Relaxed structures: F-43m CdSe(100) on Fm-3m PbSe(100)

2 cells of CdSe(100) on 2 of PbSe(100), with [001] along [001]; the film is strained by +0.6% and +0.6% in the plane and −0.8% along its normal. The learned potential PET-MAD placed the film on the substrate, for up to three pairs of terminations. DFT then relaxed up to 6 Å on each side of the interface, with the rest of the substrate held and the rest of the film rigid, and the same atoms of each slab alone.

The interface (16 Cd, 16 Pb and 32 Se atoms), relaxed in r2SCAN+rVV10:
64
Lattice="4.3452 4.3452 0 -4.3452 4.3452 0 0 0 60.48" pbc="T T F"
Pb 2.168 2.171 7.33
Se -0.003 4.338 7.309
Pb 2.168 6.516 7.33
Se -0.002 8.683 7.309
Se 2.168 2.169 10.215
Pb -0.003 4.345 10.207
Pb 4.342 4.345 10.207
Se 2.168 6.514 10.215
Se 0 0 13.416
Pb -2.173 2.173 13.416
Pb 2.173 2.173 13.416
Se 0 4.345 13.416
Pb 0 0 16.489
Se -2.173 2.173 16.489
Se 2.173 2.173 16.489
Pb 0 4.345 16.489
Se 0 0 19.561
Pb -2.173 2.173 19.561
Pb 2.173 2.173 19.561
Se 0 4.345 19.561
Pb 0 0 22.634
Se -2.173 2.173 22.634
Se 2.173 2.173 22.634
Pb 0 4.345 22.634
Pb -2.159 2.259 25.744
Se 0.047 4.344 25.693
Se 4.325 4.345 25.696
Pb -2.159 6.431 25.749
Pb 0.247 4.346 28.718
Pb 4.142 4.346 28.725
Se -2.149 2.358 28.852
Se -2.149 6.332 28.851
Cd -2.142 4.332 31.074
Se 0.295 4.343 31.809
Se 4.115 4.343 31.814
Cd 0.04 2.171 33.324
Cd 0.038 6.514 33.324
Se -2.134 2.183 34.836
Se -2.134 6.508 34.838
Cd -2.134 4.346 36.348
Cd 2.211 4.346 36.348
Se -4.306 4.346 37.865
Se 0.039 4.346 37.865
Cd 0.039 2.173 39.381
Cd 0.039 6.518 39.381
Se -2.134 2.173 40.897
Se -2.134 6.518 40.897
Cd -2.134 4.346 42.413
Cd 2.211 4.346 42.413
Se -4.306 4.346 43.929
Se 0.039 4.346 43.929
Cd 0.039 2.173 45.445
Cd 0.039 6.518 45.445
Se -2.134 2.173 46.961
Se -2.134 6.518 46.961
Cd -2.134 4.346 48.477
Cd 2.211 4.346 48.477
Se 0.051 4.349 49.985
Se -4.319 4.35 49.986
Cd 0.046 2.177 51.526
Cd 0.039 6.521 51.522
Se -2.133 2.461 53.067
Se -2.129 6.258 53.077
Cd 2.217 4.361 53.173

The strained slab of F-43m CdSe(100) alone (16 Cd and 16 Se atoms), relaxed in r2SCAN+rVV10:
32
Lattice="4.3452 4.3452 0 -4.3452 4.3452 0 0 0 34.56" pbc="T T F"
Cd -2.123 4.346 6.52
Se 0.324 4.352 6.623
Se 4.121 4.353 6.624
Cd 0.051 2.182 8.173
Cd 0.052 6.525 8.172
Se -2.121 2.195 9.709
Se -2.121 6.515 9.709
Cd -2.116 4.354 11.215
Cd 2.229 4.354 11.215
Se -4.288 4.354 12.731
Se 0.057 4.354 12.731
Cd 0.057 2.182 14.247
Cd 0.057 6.527 14.247
Se -2.116 2.182 15.763
Se -2.116 6.527 15.763
Cd -2.116 4.354 17.28
Cd 2.229 4.354 17.28
Se -4.288 4.354 18.796
Se 0.057 4.354 18.796
Cd 0.057 2.182 20.312
Cd 0.057 6.527 20.312
Se -2.116 2.182 21.828
Se -2.116 6.527 21.828
Cd -2.116 4.354 23.344
Cd 2.229 4.354 23.344
Se -4.301 4.359 24.852
Se 0.069 4.358 24.851
Cd 0.064 2.186 26.393
Cd 0.057 6.53 26.388
Se -2.115 2.47 27.934
Se -2.111 6.267 27.944
Cd 2.235 4.37 28.04

The interface (16 Cd, 16 Pb and 32 Se atoms), relaxed in r2SCAN+rVV10:
64
Lattice="4.3452 4.3452 0 -4.3452 4.3452 0 0 0 64" pbc="T T F"
Pb 2.168 2.171 7.542
Se -0.003 4.338 7.521
Pb 2.168 6.516 7.542
Se -0.002 8.683 7.521
Se 2.168 2.169 10.427
Pb -0.003 4.345 10.419
Pb 4.342 4.345 10.419
Se 2.168 6.514 10.427
Se 0 0 13.628
Pb -2.173 2.173 13.628
Pb 2.173 2.173 13.628
Se 0 4.345 13.628
Pb 0 0 16.701
Se -2.173 2.173 16.701
Se 2.173 2.173 16.701
Pb 0 4.345 16.701
Se 0 0 19.773
Pb -2.173 2.173 19.773
Pb 2.173 2.173 19.773
Se 0 4.345 19.773
Pb 0 0 22.846
Se -2.173 2.173 22.846
Se 2.173 2.173 22.846
Pb 0 4.345 22.846
Se 0.001 4.345 25.95
Pb -2.185 2.189 26.019
Se 4.312 4.344 26.02
Pb -2.184 6.5 26.018
Pb 0.004 4.345 28.934
Pb 4.286 4.347 28.923
Se -2.199 2.205 28.955
Se -2.199 6.481 28.953
Se 1.595 4.334 31.752
Cd 1.02 2.648 33.522
Cd 1.022 6.019 33.523
Se -1.096 2.178 34.964
Se -1.097 6.489 34.962
Cd -1.038 4.334 36.515
Cd 3.341 4.332 36.486
Se -3.2 4.332 38.001
Se 1.145 4.332 38.001
Cd 1.145 2.16 39.517
Cd 1.145 6.505 39.517
Se -1.027 2.16 41.033
Se -1.027 6.505 41.033
Cd -1.027 4.332 42.55
Cd 3.318 4.332 42.55
Se -3.2 4.332 44.066
Se 1.145 4.332 44.066
Cd 1.145 2.16 45.582
Cd 1.145 6.505 45.582
Se -1.027 2.16 47.098
Se -1.027 6.505 47.098
Cd -1.027 4.332 48.614
Cd 3.318 4.332 48.614
Se -3.2 4.332 50.13
Se 1.145 4.332 50.13
Cd 1.15 2.182 51.636
Cd 1.153 6.481 51.638
Se -1.022 2.166 53.173
Se -1.022 6.514 53.169
Cd -1.543 4.345 54.607
Cd 3.852 4.338 54.609
Se -3.191 4.322 56.486

The strained slab of F-43m CdSe(100) alone (16 Cd and 16 Se atoms), relaxed in r2SCAN+rVV10:
32
Lattice="4.3452 4.3452 0 -4.3452 4.3452 0 0 0 38.4" pbc="T T F"
Se 1.104 4.32 6.781
Cd 1.107 2.676 8.662
Cd 1.114 5.975 8.652
Se -1.067 2.154 10.098
Se -1.061 6.499 10.09
Cd -1.08 4.329 11.628
Cd 3.31 4.324 11.626
Se -3.232 4.325 13.134
Se 1.113 4.325 13.134
Cd 1.113 2.153 14.651
Cd 1.113 6.498 14.651
Se -1.059 2.153 16.167
Se -1.059 6.498 16.167
Cd -1.059 4.325 17.683
Cd 3.286 4.325 17.683
Se -3.232 4.325 19.199
Se 1.113 4.325 19.199
Cd 1.113 2.153 20.715
Cd 1.113 6.498 20.715
Se -1.059 2.153 22.231
Se -1.059 6.498 22.231
Cd -1.059 4.325 23.748
Cd 3.286 4.325 23.748
Se -3.232 4.325 25.264
Se 1.113 4.325 25.264
Cd 1.118 2.175 26.77
Cd 1.122 6.474 26.771
Se -1.054 2.159 28.307
Se -1.054 6.507 28.302
Cd -1.575 4.338 29.74
Cd 3.82 4.331 29.743
Se -3.223 4.315 31.619
